Relaxed surfaces of GeI2Ca3 (C2/m)

Miller indices refer to the conventional cell with roughly a = 7.7 Å, b = 13.3 Å, c = 7.7 Å, beta = 109.5°. A slab's termination, or an adsorbate's site, needn't be the most stable one. Unless it was free, the lattice is the bulk crystal's, which may come from another functional.

A (10-1) slab (18 Ca, 6 Ge and 12 I atoms), relaxed in r2SCAN+rVV10:
36
Lattice="9.1096 0 0 0 13.464 0 0 0 22.0727" pbc="T T F"
I 0.087 6.732 7.637
I 4.364 6.732 7.68
Ca 7.352 0 7.762
Ge 0.026 2.262 7.829
Ca 2.024 4.161 7.817
Ca 2.024 9.303 7.817
Ge 0.026 11.202 7.829
Ca 1.824 0 7.851
I 4.531 2.131 7.908
I 4.531 11.333 7.908
Ca 7.063 4.208 8.195
Ca 7.063 9.256 8.195
Ca 8.969 2.462 10.721
Ca 8.969 11.002 10.721
I 2.338 0 11.036
I 6.893 0 11.036
Ge 6.893 4.494 11.036
I 2.338 4.67 11.036
Ca 5.078 6.732 10.969
I 2.338 8.794 11.036
Ge 6.893 8.97 11.036
Ca 8.709 6.732 11.103
Ca 4.817 2.462 11.352
Ca 4.817 11.002 11.352
Ca 6.724 4.208 13.878
Ca 6.724 9.256 13.878
Ca 2.853 0 14.222
I 0.146 2.131 14.165
Ge 4.651 2.262 14.244
Ge 4.651 11.202 14.244
I 0.146 11.333 14.165
Ca 6.435 0 14.311
Ca 2.653 4.161 14.256
Ca 2.653 9.303 14.256
I 0.313 6.732 14.393
I 4.59 6.732 14.436

A (10-1) slab with CO added as an adsorbate (1 C, 18 Ca, 6 Ge, 12 I and 1 O atoms), relaxed in r2SCAN+rVV10 with the first 22 atoms held:
38
Lattice="9.1096 0 0 0 13.464 0 0 0 22.0727" pbc="T T F"
I 0.087 6.732 6.387
I 4.364 6.732 6.43
Ca 7.352 0 6.512
Ca 1.824 0 6.601
Ge 0.026 2.262 6.579
Ca 2.024 4.161 6.567
Ca 2.024 9.303 6.567
Ge 0.026 11.202 6.579
I 4.531 2.131 6.658
I 4.531 11.333 6.658
Ca 7.063 4.208 6.945
Ca 7.063 9.256 6.945
Ca 8.969 2.462 9.471
Ca 8.969 11.002 9.471
Ca 5.078 6.732 9.719
I 2.338 0 9.786
I 6.893 0 9.786
Ge 6.893 4.494 9.786
I 2.338 4.67 9.786
I 2.338 8.794 9.786
Ge 6.893 8.97 9.786
Ca 8.709 6.732 9.853
Ca 4.789 10.978 10.044
Ca 4.822 2.462 10.118
Ca 6.778 4.245 12.63
Ca 6.736 9.239 12.6
I 0.029 11.343 12.756
I 0.195 2.167 12.902
Ca 6.525 0.066 13.019
Ge 4.726 2.297 13.019
Ca 2.715 4.186 13.017
Ge 4.666 11.22 12.952
I 0.316 6.721 13.134
Ca 2.646 9.262 13.149
Ca 2.881 0.096 13.195
I 4.65 6.751 13.232
C 3.024 11.17 14.453
O 2.703 12.202 15.027

A (10-1) slab with CO added as an adsorbate (1 C, 18 Ca, 6 Ge, 12 I and 1 O atoms), relaxed in r2SCAN+rVV10 with the first 22 atoms held:
38
Lattice="9.1096 0 0 0 13.464 0 0 0 22.0727" pbc="T T F"
I 0.087 6.732 6.387
I 4.364 6.732 6.43
Ca 7.352 0 6.512
Ca 1.824 0 6.601
Ge 0.026 2.262 6.579
Ca 2.024 4.161 6.567
Ca 2.024 9.303 6.567
Ge 0.026 11.202 6.579
I 4.531 2.131 6.658
I 4.531 11.333 6.658
Ca 7.063 4.208 6.945
Ca 7.063 9.256 6.945
Ca 8.969 2.462 9.471
Ca 8.969 11.002 9.471
Ca 5.078 6.732 9.719
I 2.338 0 9.786
I 6.893 0 9.786
Ge 6.893 4.494 9.786
I 2.338 4.67 9.786
I 2.338 8.794 9.786
Ge 6.893 8.97 9.786
Ca 8.709 6.732 9.853
Ca 4.821 2.468 10.101
Ca 4.812 10.987 10.1
Ca 6.73 4.225 12.63
Ca 6.748 9.247 12.626
I 0.157 2.146 12.905
I 0.144 11.364 12.898
Ca 2.857 0.02 12.965
Ge 4.66 2.267 12.994
Ca 2.668 4.173 13.016
Ge 4.659 11.201 13.018
Ca 6.456 0.021 13.072
I 0.287 6.724 13.121
Ca 2.633 9.303 13.061
I 4.61 6.74 13.172
C 3.391 9.923 15.304
O 3.769 10.215 16.347
